Relaxed structures from a DFT study of the etch step (*O)SiF3 + HBr(g) → *OH + SiBrF3(g) (HBr breaking the last Si-O back bond; once the site has reacted with 2 HF) on amorphous SiO2 with 4.1 OH per nm²

They can include metastable forms, forms that only their symmetry keeps from distorting, and reference structures, such as a clean host or a free molecule. Many lattices were held, and may come from another functional. Learned potentials proposed many of the starting structures, and made any amorphous part.

A slab (1 Br, 3 F, 14 H, 59 O and 29 Si atoms), relaxed in r2SCAN+rVV10 with the first 34 atoms held:
106
Lattice="12.0481 0 0 -0.1842 12.0409 0 0 0 27.5" pbc="T T F"
H 6.495 8.504 6
H 1.397 2.37 6.221
H 5.891 4.253 6.189
H 11.44 11.547 6.235
O 0.269 11.591 6.618
O 0.771 2.226 6.933
O 8.161 3.645 7.092
H 10.633 4.226 7.212
Si 6.606 3.958 7.436
Si 6.571 8.685 7.449
Si 0.771 0.764 7.654
O 7.192 10.182 7.743
H 2.94 4.14 7.884
Si 9.444 3.98 8.027
O 5.941 2.668 8.148
O 7.549 7.546 8.092
O 5.076 8.57 8.086
O 2.237 0.405 8.21
O 6.488 5.182 8.481
O 9.145 0.083 8.704
O 11.695 0.874 8.784
O 9.067 5.368 8.81
O 3.884 10.753 8.875
O 9.703 2.679 8.951
Si 7.654 6.183 8.968
Si 7.948 10.878 9
Si 3.326 0.06 9.347
Si 10.2 1.178 9.301
Si 4.285 9.267 9.312
O 8.806 9.659 9.647
O 2.968 8.441 9.835
O 6.863 11.426 10.101
O 5.329 9.28 10.562
O 2.308 11.819 10.685
Si 2.957 4.264 9.349
O 2.974 5.864 9.485
Si 5.351 2.515 9.648
O 4.481 1.15 9.658
O 4.33 3.708 10.003
O 1.73 3.568 10.181
O 7.331 6.472 10.525
Si 2.867 7.017 10.58
O 6.597 2.648 10.67
O 10.267 1.035 10.903
Si 9.253 9.525 11.205
O 1.45 6.789 11.336
O 10.794 9.911 11.415
O 4.169 7.028 11.563
Si 1.294 3.235 11.721
Si 7.13 11.535 11.716
O 11.733 3.061 11.778
O 9.004 8.033 11.756
O 9.06 3.144 11.893
Si 7.679 7.13 11.948
Si 4.98 8.407 11.913
Si 10.389 2.188 12.043
Si 7.545 2.539 11.98
O 8.324 10.517 12.075
Si 2.051 0.262 12.155
O 7.781 0.957 12.173
O 2.048 1.889 12.248
O 0.363 11.773 12.321
O 6.421 8.006 12.52
O 1.708 4.518 12.658
Si 11.612 10.429 12.707
O 5.904 11.224 12.735
Si 1.223 6.068 12.771
O 3.996 9.219 12.894
O 7.992 6.024 13.073
O 0.554 9.209 13.106
O 6.757 3.135 13.263
O 11.747 6.107 13.344
O 2.79 11.585 13.278
O 10.435 1.493 13.485
O 2.038 7.037 13.812
H 7.265 3.658 13.918
O 10.644 10.893 13.918
Si 3.422 10.268 13.989
H 6.344 1.693 14.261
Si 1.272 8.403 14.321
Si 5.973 11.447 14.376
Si 10.704 0.343 14.599
Si 8.283 6.178 14.662
O 6.226 0.928 14.853
Si 11.322 6.491 14.887
O 2.355 9.447 14.917
O 4.629 10.735 14.944
O 9.746 6.779 14.954
H 7.353 9.734 14.979
O 7.272 10.696 15.023
O 8.059 4.653 15.183
O 0.045 0.784 15.32
H 6.346 7.109 15.286
O 0.11 7.84 15.313
O 7.291 7.272 15.352
H 8.591 11.718 15.521
O 9.519 0.29 15.692
H 8.583 4.25 15.885
O 11.576 5.26 15.908
H 0.399 4.867 15.99
H 0.159 0.495 16.23
F 9.392 2.854 16.894
F 10.821 1.062 18.06
Si 9.476 1.87 18.127
Br 7.717 0.654 18.368
F 9.605 2.809 19.382

A slab (1 Br, 3 F, 14 H, 59 O and 29 Si atoms), relaxed in r2SCAN+rVV10 with the first 34 atoms held:
106
Lattice="12.0481 0 0 -0.1842 12.0409 0 0 0 27.5" pbc="T T F"
H 6.495 8.504 6
H 1.397 2.37 6.221
H 5.891 4.253 6.189
H 11.44 11.547 6.235
O 0.269 11.591 6.618
O 0.771 2.226 6.933
O 8.161 3.645 7.092
H 10.633 4.226 7.212
Si 6.606 3.958 7.436
Si 6.571 8.685 7.449
Si 0.771 0.764 7.654
O 7.192 10.182 7.743
H 2.94 4.14 7.884
Si 9.444 3.98 8.027
O 5.941 2.668 8.148
O 7.549 7.546 8.092
O 5.076 8.57 8.086
O 2.237 0.405 8.21
O 6.488 5.182 8.481
O 9.145 0.083 8.704
O 11.695 0.874 8.784
O 9.067 5.368 8.81
O 3.884 10.753 8.875
O 9.703 2.679 8.951
Si 7.654 6.183 8.968
Si 7.948 10.878 9
Si 3.326 0.06 9.347
Si 10.2 1.178 9.301
Si 4.285 9.267 9.312
O 8.806 9.659 9.647
O 2.968 8.441 9.835
O 6.863 11.426 10.101
O 5.329 9.28 10.562
O 2.308 11.819 10.685
Si 2.951 4.267 9.35
O 2.971 5.866 9.489
O 4.482 1.15 9.66
Si 5.35 2.518 9.651
O 4.321 3.707 10.001
O 1.721 3.575 10.185
O 7.345 6.471 10.526
Si 2.875 7.02 10.585
O 6.584 2.666 10.688
O 10.269 1.041 10.905
Si 9.27 9.524 11.196
O 1.458 6.795 11.345
O 10.818 9.907 11.385
O 4.176 7.031 11.565
Si 1.286 3.241 11.725
Si 7.146 11.525 11.711
O 11.723 3.065 11.789
O 9.019 8.038 11.751
O 9.046 3.142 11.913
Si 7.691 7.134 11.949
Si 4.991 8.408 11.918
Si 10.378 2.196 12.043
Si 7.527 2.536 12.002
O 8.375 10.546 12.066
Si 2.061 0.268 12.156
O 7.777 0.954 12.153
O 2.042 1.894 12.249
O 0.371 11.776 12.337
O 6.441 8.022 12.502
O 1.694 4.52 12.668
Si 11.633 10.414 12.678
O 5.948 11.171 12.746
Si 1.221 6.073 12.776
O 3.997 9.226 12.889
O 8.013 6.043 13.08
O 0.579 9.202 13.074
O 6.754 3.07 13.318
O 11.74 6.138 13.336
O 2.806 11.601 13.279
O 10.437 1.484 13.489
O 2.036 7.032 13.829
H 7.223 3.659 13.946
O 10.648 10.857 13.899
Si 3.445 10.282 13.986
Si 1.295 8.415 14.301
H 6.546 1.462 14.384
Si 6.094 11.233 14.396
Si 10.729 0.312 14.554
Si 8.237 6.226 14.682
O 6.658 0.664 14.93
Si 11.294 6.521 14.87
O 9.728 6.828 14.941
O 2.354 9.472 14.906
O 7.185 10.151 14.942
O 4.65 10.743 14.942
H 8.088 10.485 15.027
O 8.067 4.681 15.164
O 0.026 0.733 15.348
O 0.097 7.888 15.291
H 7.163 8.137 15.268
O 7.16 7.175 15.401
O 9.447 0.201 15.558
O 11.581 5.321 15.913
H 0.421 4.983 16.046
H 0.247 0.179 16.109
H 8.206 4.381 16.066
F 8.277 2.308 16.646
H 11.637 9.113 16.648
Si 8.843 0.858 16.884
F 7.554 11.986 17.503
Br 11.38 10.152 17.614
F 9.977 1.029 17.962

A slab (1 Br, 3 F, 14 H, 59 O and 29 Si atoms), relaxed in r2SCAN+rVV10 with the first 34 atoms held:
106
Lattice="12.0481 0 0 -0.1842 12.0409 0 0 0 27.5" pbc="T T F"
H 6.495 8.504 6
H 1.397 2.37 6.221
H 5.891 4.253 6.189
H 11.44 11.547 6.235
O 0.269 11.591 6.618
O 0.771 2.226 6.933
O 8.161 3.645 7.092
H 10.633 4.226 7.212
Si 6.606 3.958 7.436
Si 6.571 8.685 7.449
Si 0.771 0.764 7.654
O 7.192 10.182 7.743
H 2.94 4.14 7.884
Si 9.444 3.98 8.027
O 5.941 2.668 8.148
O 7.549 7.546 8.092
O 5.076 8.57 8.086
O 2.237 0.405 8.21
O 6.488 5.182 8.481
O 9.145 0.083 8.704
O 11.695 0.874 8.784
O 9.067 5.368 8.81
O 3.884 10.753 8.875
O 9.703 2.679 8.951
Si 7.654 6.183 8.968
Si 7.948 10.878 9
Si 3.326 0.06 9.347
Si 10.2 1.178 9.301
Si 4.285 9.267 9.312
O 8.806 9.659 9.647
O 2.968 8.441 9.835
O 6.863 11.426 10.101
O 5.329 9.28 10.562
O 2.308 11.819 10.685
Si 2.943 4.269 9.35
O 2.971 5.868 9.492
Si 5.345 2.521 9.649
O 4.483 1.149 9.659
O 4.312 3.704 10
O 1.71 3.582 10.186
O 7.343 6.471 10.525
Si 2.871 7.022 10.589
O 6.575 2.676 10.69
O 10.27 1.045 10.905
Si 9.27 9.522 11.197
O 1.455 6.796 11.348
O 10.819 9.898 11.389
O 4.172 7.037 11.571
Si 1.283 3.248 11.729
Si 7.15 11.53 11.708
O 11.722 3.064 11.804
O 9.015 8.038 11.753
O 9.041 3.153 11.899
Si 7.689 7.131 11.95
Si 4.991 8.411 11.921
Si 10.368 2.203 12.04
Si 7.525 2.541 11.997
O 7.781 0.96 12.139
O 8.378 10.548 12.068
Si 2.058 0.274 12.153
O 2.045 1.9 12.245
O 0.364 11.785 12.318
O 6.44 8.02 12.504
O 1.696 4.526 12.669
Si 11.645 10.413 12.672
O 5.955 11.181 12.747
Si 1.222 6.08 12.784
O 4.011 9.238 12.898
O 8.008 6.035 13.076
O 0.606 9.218 13.069
O 6.761 3.06 13.325
O 11.743 6.14 13.345
O 2.795 11.605 13.281
O 10.388 1.487 13.487
O 2.045 7.043 13.826
H 7.235 3.651 13.948
O 10.671 10.864 13.9
Si 3.447 10.292 13.989
Si 1.295 8.422 14.312
H 6.594 1.451 14.395
Si 6.107 11.231 14.395
Si 10.775 0.328 14.534
Si 8.248 6.21 14.677
O 6.73 0.649 14.93
Si 11.3 6.548 14.879
O 9.726 6.836 14.929
O 2.365 9.479 14.916
O 7.172 10.12 14.937
H 8.099 10.391 14.923
O 4.651 10.777 14.941
O 0.106 0.802 15.231
O 8.103 4.66 15.156
O 0.101 7.901 15.288
H 7.134 8.092 15.268
O 7.154 7.133 15.409
O 9.562 0.187 15.62
H 0.478 0.23 15.919
O 11.574 5.342 15.926
H 8.276 4.365 16.052
H 0.424 5.047 16.09
F 8.394 2.295 16.717
Si 8.915 0.826 16.925
F 7.599 11.965 17.509
Br 0.397 10.624 17.737
F 10.023 0.932 18.05
H 11.528 11.502 18.387

A slab (1 Br, 3 F, 14 H, 59 O and 29 Si atoms), relaxed in r2SCAN+rVV10 with the first 34 atoms held:
106
Lattice="12.0481 0 0 -0.1842 12.0409 0 0 0 27.5" pbc="T T F"
H 6.495 8.504 6
H 1.397 2.37 6.221
H 5.891 4.253 6.189
H 11.44 11.547 6.235
O 0.269 11.591 6.618
O 0.771 2.226 6.933
O 8.161 3.645 7.092
H 10.633 4.226 7.212
Si 6.606 3.958 7.436
Si 6.571 8.685 7.449
Si 0.771 0.764 7.654
O 7.192 10.182 7.743
H 2.94 4.14 7.884
Si 9.444 3.98 8.027
O 5.941 2.668 8.148
O 7.549 7.546 8.092
O 5.076 8.57 8.086
O 2.237 0.405 8.21
O 6.488 5.182 8.481
O 9.145 0.083 8.704
O 11.695 0.874 8.784
O 9.067 5.368 8.81
O 3.884 10.753 8.875
O 9.703 2.679 8.951
Si 7.654 6.183 8.968
Si 7.948 10.878 9
Si 3.326 0.06 9.347
Si 10.2 1.178 9.301
Si 4.285 9.267 9.312
O 8.806 9.659 9.647
O 2.968 8.441 9.835
O 6.863 11.426 10.101
O 5.329 9.28 10.562
O 2.308 11.819 10.685
Si 2.955 4.269 9.349
O 2.976 5.868 9.49
O 4.481 1.15 9.66
Si 5.351 2.517 9.651
O 4.325 3.708 10.001
O 1.726 3.577 10.182
O 7.34 6.47 10.524
Si 2.872 7.021 10.587
O 6.584 2.66 10.69
O 10.271 1.045 10.905
Si 9.266 9.519 11.196
O 1.455 6.794 11.344
O 10.813 9.904 11.386
O 4.173 7.034 11.569
Si 1.287 3.248 11.722
O 9.017 8.032 11.75
Si 7.146 11.524 11.711
O 11.724 3.078 11.775
O 9.045 3.146 11.911
Si 7.687 7.13 11.949
Si 4.99 8.41 11.919
Si 10.382 2.207 12.035
Si 7.53 2.531 12.003
O 8.367 10.535 12.069
Si 2.055 0.271 12.153
O 7.789 0.95 12.152
O 2.036 1.897 12.246
O 0.363 11.78 12.328
O 6.44 8.022 12.503
O 1.699 4.524 12.665
Si 11.632 10.415 12.674
O 5.947 11.18 12.749
Si 1.219 6.076 12.779
O 4.002 9.234 12.892
O 8.001 6.033 13.076
O 0.582 9.211 13.074
O 6.756 3.054 13.322
O 11.739 6.13 13.338
O 2.795 11.603 13.279
O 10.456 1.502 13.484
O 2.035 7.041 13.825
H 7.221 3.65 13.948
O 10.644 10.866 13.892
Si 3.436 10.284 13.985
Si 1.282 8.417 14.31
H 6.558 1.458 14.39
Si 6.087 11.234 14.398
Si 10.733 0.321 14.54
Si 8.235 6.211 14.677
O 6.665 0.661 14.939
Si 11.297 6.528 14.873
O 9.723 6.81 14.929
O 2.35 9.475 14.908
O 7.161 10.136 14.949
O 4.636 10.761 14.943
H 8.08 10.428 14.992
O 8.062 4.665 15.16
O 0.034 0.729 15.339
O 0.087 7.891 15.285
H 7.156 8.115 15.275
O 7.157 7.153 15.407
O 9.447 0.238 15.539
O 11.585 5.326 15.918
H 0.309 0.176 16.076
H 8.193 4.377 16.066
H 0.44 5.067 16.116
F 8.257 2.3 16.703
Si 8.842 0.85 16.88
Br 10.427 9.489 17.357
F 7.574 11.946 17.498
F 9.983 0.984 17.959
H 9.656 10.1 18.387

A slab (1 Br, 3 F, 14 H, 59 O and 29 Si atoms), relaxed in r2SCAN+rVV10 with the first 34 atoms held:
106
Lattice="12.0481 0 0 -0.1842 12.0409 0 0 0 27.5" pbc="T T F"
H 6.495 8.504 6
H 1.397 2.37 6.221
H 5.891 4.253 6.189
H 11.44 11.547 6.235
O 0.269 11.591 6.618
O 0.771 2.226 6.933
O 8.161 3.645 7.092
H 10.633 4.226 7.212
Si 6.606 3.958 7.436
Si 6.571 8.685 7.449
Si 0.771 0.764 7.654
O 7.192 10.182 7.743
H 2.94 4.14 7.884
Si 9.444 3.98 8.027
O 5.941 2.668 8.148
O 7.549 7.546 8.092
O 5.076 8.57 8.086
O 2.237 0.405 8.21
O 6.488 5.182 8.481
O 9.145 0.083 8.704
O 11.695 0.874 8.784
O 9.067 5.368 8.81
O 3.884 10.753 8.875
O 9.703 2.679 8.951
Si 7.654 6.183 8.968
Si 7.948 10.878 9
Si 3.326 0.06 9.347
Si 10.2 1.178 9.301
Si 4.285 9.267 9.312
O 8.806 9.659 9.647
O 2.968 8.441 9.835
O 6.863 11.426 10.101
O 5.329 9.28 10.562
O 2.308 11.819 10.685
Si 2.962 4.275 9.346
O 2.972 5.872 9.491
Si 5.349 2.519 9.649
O 4.479 1.153 9.66
O 4.332 3.716 9.999
O 1.736 3.573 10.172
O 7.34 6.459 10.528
Si 2.863 7.023 10.591
O 6.585 2.656 10.685
O 10.274 1.054 10.907
Si 9.254 9.514 11.2
O 1.447 6.796 11.349
O 10.795 9.905 11.412
O 4.167 7.035 11.571
O 11.723 3.116 11.734
Si 1.292 3.26 11.711
Si 7.142 11.529 11.71
O 9.008 8.026 11.751
O 9.043 3.159 11.898
Si 4.986 8.409 11.92
Si 10.393 2.238 12.013
Si 7.534 2.533 11.994
Si 7.683 7.119 11.953
O 7.797 0.953 12.149
O 8.351 10.527 12.073
Si 2.045 0.272 12.151
O 2.017 1.898 12.24
O 0.351 11.777 12.314
O 6.434 8.008 12.506
O 1.706 4.53 12.656
Si 11.606 10.431 12.697
O 5.94 11.186 12.74
Si 1.22 6.079 12.792
O 4.005 9.24 12.893
O 8.007 6.028 13.088
O 0.544 9.23 13.121
O 6.761 3.071 13.31
O 2.784 11.604 13.278
O 11.742 6.125 13.361
O 10.498 1.572 13.479
O 2.038 7.064 13.815
H 7.222 3.68 13.919
O 10.616 10.934 13.908
Si 3.436 10.29 13.985
Si 1.279 8.421 14.33
H 6.559 1.452 14.4
Si 6.091 11.235 14.389
Si 10.862 0.404 14.524
Si 8.243 6.225 14.686
O 6.707 0.646 14.921
Si 11.317 6.525 14.904
O 9.734 6.812 14.927
O 2.351 9.486 14.913
O 7.161 10.126 14.938
H 8.09 10.381 14.89
O 4.641 10.769 14.939
O 0.27 0.747 15.152
O 8.088 4.685 15.226
O 0.1 7.886 15.316
H 7.126 8.116 15.272
O 7.158 7.156 15.418
O 9.715 0.492 15.697
H 0.625 0.116 15.79
H 11.312 4.547 16.006
O 11.761 5.396 15.965
H 7.796 4.532 16.129
F 10.461 2.812 16.652
Si 9.496 1.574 16.847
F 8.049 2.165 16.92
Br 11.565 10.103 17.461
F 9.823 0.951 18.253
H 11.14 11.118 18.366

A slab (14 H, 59 O and 28 Si atoms), relaxed in r2SCAN+rVV10 with the first 34 atoms held:
101
Lattice="12.0481 0 0 -0.1842 12.0409 0 0 0 27.5" pbc="T T F"
H 6.495 8.504 6
H 1.397 2.37 6.221
H 5.891 4.253 6.189
H 11.44 11.547 6.235
O 0.269 11.591 6.618
O 0.771 2.226 6.933
O 8.161 3.645 7.092
H 10.633 4.226 7.212
Si 6.606 3.958 7.436
Si 6.571 8.685 7.449
Si 0.771 0.764 7.654
O 7.192 10.182 7.743
H 2.94 4.14 7.884
Si 9.444 3.98 8.027
O 5.941 2.668 8.148
O 7.549 7.546 8.092
O 5.076 8.57 8.086
O 2.237 0.405 8.21
O 6.488 5.182 8.481
O 9.145 0.083 8.704
O 11.695 0.874 8.784
O 9.067 5.368 8.81
O 3.884 10.753 8.875
O 9.703 2.679 8.951
Si 7.654 6.183 8.968
Si 7.948 10.878 9
Si 3.326 0.06 9.347
Si 10.2 1.178 9.301
Si 4.285 9.267 9.312
O 8.806 9.659 9.647
O 2.968 8.441 9.835
O 6.863 11.426 10.101
O 5.329 9.28 10.562
O 2.308 11.819 10.685
Si 2.94 4.271 9.352
O 2.973 5.869 9.497
Si 5.344 2.521 9.649
O 4.485 1.148 9.661
O 4.309 3.702 10.001
O 1.705 3.588 10.189
O 7.347 6.468 10.527
Si 2.87 7.024 10.593
O 6.578 2.682 10.688
O 10.261 1.038 10.904
Si 9.286 9.525 11.192
O 1.455 6.794 11.354
O 10.839 9.89 11.367
O 4.17 7.042 11.577
Si 1.278 3.249 11.732
Si 7.159 11.522 11.708
O 11.719 3.049 11.813
O 9.02 8.041 11.751
O 9.045 3.14 11.915
Si 7.693 7.137 11.949
Si 4.992 8.416 11.922
Si 7.526 2.542 11.995
Si 2.054 0.279 12.149
Si 10.371 2.179 12.055
O 8.402 10.562 12.057
O 7.757 0.96 12.151
O 2.049 1.905 12.243
O 0.363 11.791 12.317
O 6.444 8.028 12.501
O 1.685 4.526 12.676
Si 11.658 10.408 12.659
Si 1.219 6.083 12.793
O 5.974 11.15 12.755
O 4.018 9.247 12.902
O 0.64 9.22 13.038
O 8.002 6.046 13.089
O 6.757 3.068 13.323
O 2.797 11.617 13.274
O 11.741 6.147 13.358
O 10.392 1.45 13.491
O 2.046 7.044 13.835
H 7.211 3.688 13.925
O 10.676 10.811 13.883
Si 3.443 10.305 13.984
Si 1.302 8.434 14.301
H 6.547 1.457 14.373
Si 6.107 11.222 14.4
Si 10.626 0.249 14.552
Si 8.235 6.277 14.684
O 6.741 0.663 14.906
Si 11.291 6.585 14.881
O 9.72 6.887 14.919
O 2.367 9.491 14.911
O 4.64 10.808 14.938
O 7.178 10.154 14.994
O 8.067 4.746 15.231
H 8.053 10.535 15.197
O 0.097 7.938 15.274
H 7.163 8.194 15.257
H 8.511 0.568 15.352
O 11.945 0.684 15.395
O 7.155 7.23 15.394
O 9.325 0.052 15.502
O 11.546 5.398 15.954
H 0.184 0.109 16.108
H 0.39 5.09 16.124
H 8.155 4.577 16.172

A slab (14 H, 59 O and 28 Si atoms), relaxed in r2SCAN+rVV10 with the first 34 atoms held:
101
Lattice="12.0481 0 0 -0.1842 12.0409 0 0 0 27.5" pbc="T T F"
H 6.495 8.504 6
H 1.397 2.37 6.221
H 5.891 4.253 6.189
H 11.44 11.547 6.236
O 0.269 11.59 6.618
O 0.771 2.226 6.933
O 8.161 3.645 7.092
H 10.634 4.226 7.212
Si 6.606 3.958 7.436
Si 6.571 8.685 7.449
Si 0.771 0.764 7.654
O 7.192 10.182 7.744
H 2.94 4.14 7.884
Si 9.444 3.98 8.027
O 5.941 2.668 8.148
O 7.549 7.546 8.092
O 5.076 8.57 8.086
O 2.237 0.405 8.21
O 6.488 5.182 8.481
O 9.145 0.083 8.704
O 11.695 0.874 8.784
O 9.067 5.368 8.81
O 3.884 10.753 8.875
O 9.703 2.679 8.951
Si 7.654 6.183 8.968
Si 7.948 10.878 9
Si 3.326 0.06 9.346
Si 10.2 1.178 9.301
Si 4.285 9.267 9.312
O 8.806 9.659 9.647
O 2.968 8.441 9.835
O 6.863 11.426 10.101
O 5.329 9.28 10.562
O 2.308 11.819 10.685
Si 2.939 4.27 9.352
O 2.97 5.868 9.499
Si 5.343 2.521 9.648
O 4.484 1.148 9.66
O 4.307 3.701 10.002
O 1.704 3.583 10.187
O 7.352 6.467 10.529
Si 2.869 7.024 10.594
O 6.578 2.681 10.682
O 10.26 1.042 10.905
Si 9.287 9.528 11.192
O 1.454 6.8 11.354
O 10.839 9.896 11.37
O 4.17 7.041 11.578
Si 1.276 3.249 11.73
Si 7.159 11.524 11.708
O 11.716 3.053 11.813
O 9.022 8.045 11.755
O 9.038 3.148 11.91
Si 4.993 8.415 11.923
Si 7.522 2.544 11.991
Si 7.698 7.137 11.95
O 7.757 0.962 12.15
Si 10.365 2.187 12.053
O 8.4 10.563 12.057
Si 2.054 0.278 12.15
O 2.046 1.905 12.246
O 0.361 11.795 12.318
O 6.445 8.021 12.502
O 1.683 4.529 12.671
Si 11.649 10.418 12.665
Si 1.212 6.085 12.79
O 5.976 11.151 12.756
O 4.023 9.246 12.904
O 8.018 6.047 13.09
O 0.624 9.229 13.055
O 6.74 3.067 13.312
O 11.729 6.15 13.343
O 2.8 11.614 13.272
O 10.379 1.471 13.496
O 2.032 7.045 13.837
H 7.175 3.697 13.92
O 10.655 10.833 13.875
Si 3.443 10.302 13.988
Si 1.294 8.439 14.309
H 6.535 1.468 14.355
Si 6.106 11.232 14.399
Si 10.62 0.259 14.556
Si 8.228 6.259 14.689
O 6.727 0.68 14.897
Si 11.32 6.556 14.886
O 2.375 9.479 14.913
O 4.643 10.805 14.939
O 9.738 6.775 14.966
O 7.19 10.181 15.002
O 7.969 4.737 15.238
H 8.054 10.574 15.223
H 8.496 0.605 15.31
O 0.089 7.93 15.28
H 7.204 8.215 15.251
O 11.978 0.53 15.404
O 7.181 7.253 15.392
O 9.322 0.129 15.519
H -0.003 1.354 15.892
O 11.709 5.368 15.925
H 7.83 4.61 16.179
H 0.526 5.414 16.338

A slab (14 H, 59 O and 28 Si atoms), relaxed in r2SCAN+rVV10 with the first 34 atoms held:
101
Lattice="12.0481 0 0 -0.1842 12.0409 0 0 0 27.5" pbc="T T F"
H 6.495 8.504 6
H 1.397 2.37 6.221
H 5.891 4.253 6.189
H 11.44 11.547 6.235
O 0.269 11.591 6.618
O 0.771 2.226 6.933
O 8.161 3.645 7.092
H 10.633 4.226 7.212
Si 6.606 3.958 7.436
Si 6.571 8.685 7.449
Si 0.771 0.764 7.654
O 7.192 10.182 7.743
H 2.94 4.14 7.884
Si 9.444 3.98 8.027
O 5.941 2.668 8.148
O 7.549 7.546 8.092
O 5.076 8.57 8.086
O 2.237 0.405 8.21
O 6.488 5.182 8.481
O 9.145 0.083 8.704
O 11.695 0.874 8.784
O 9.067 5.368 8.81
O 3.884 10.753 8.875
O 9.703 2.679 8.951
Si 7.654 6.183 8.968
Si 7.948 10.878 9
Si 3.326 0.06 9.347
Si 10.2 1.178 9.301
Si 4.285 9.267 9.312
O 8.806 9.659 9.647
O 2.968 8.441 9.835
O 6.863 11.426 10.101
O 5.329 9.28 10.562
O 2.308 11.819 10.685
Si 2.964 4.266 9.348
O 2.979 5.866 9.481
Si 5.352 2.513 9.647
O 4.48 1.151 9.657
O 4.336 3.711 10.003
O 1.739 3.569 10.18
O 7.323 6.468 10.524
Si 2.867 7.016 10.577
O 6.596 2.637 10.672
O 10.271 1.035 10.904
Si 9.235 9.52 11.211
O 1.448 6.786 11.329
O 10.77 9.917 11.435
O 4.168 7.026 11.562
Si 1.298 3.237 11.718
Si 7.117 11.538 11.716
O 11.735 3.073 11.76
O 8.996 8.023 11.755
O 9.067 3.146 11.876
Si 7.67 7.122 11.949
Si 4.977 8.406 11.913
Si 10.398 2.196 12.036
Si 7.558 2.535 11.97
O 8.286 10.493 12.083
Si 2.044 0.259 12.154
O 7.795 0.954 12.179
O 2.042 1.887 12.248
O 0.355 11.769 12.31
O 6.417 8.001 12.525
O 1.709 4.518 12.66
Si 11.595 10.438 12.72
O 5.867 11.262 12.715
Si 1.225 6.069 12.767
O 3.993 9.217 12.893
O 7.981 6.011 13.071
O 0.53 9.214 13.125
O 6.785 3.157 13.253
O 11.749 6.108 13.342
O 2.777 11.58 13.278
O 10.451 1.523 13.487
O 2.039 7.044 13.803
H 7.335 3.632 13.909
O 10.634 10.921 13.931
Si 3.421 10.267 13.987
H 6.259 1.783 14.222
Si 1.269 8.403 14.323
Si 5.915 11.539 14.351
Si 10.734 0.381 14.608
Si 8.308 6.154 14.652
O 6.01 1.028 14.788
Si 11.306 6.505 14.875
O 9.737 6.848 14.918
O 2.352 9.447 14.917
H 7.447 9.958 14.888
O 4.627 10.742 14.937
O 7.272 10.899 14.999
O 8.24 4.596 15.136
O 0.125 0.803 15.247
H 6.323 6.994 15.268
O 0.121 7.827 15.325
O 7.262 7.143 15.404
H 8.619 11.889 15.58
O 9.605 0.379 15.75
H 8.746 4.287 15.892
H 0.261 4.755 15.905
O 11.492 5.257 15.893
H 0.375 0.372 16.068

A free molecule (1 Br, 3 F and 1 Si atoms), relaxed in r2SCAN+rVV10:
5
pbc="F F F"
Si 0.076 0.048 0.043
F -0.339 0.588 1.455
F 1.302 -0.911 0.226
F 0.529 1.265 -0.833
Br -1.568 -0.991 -0.891
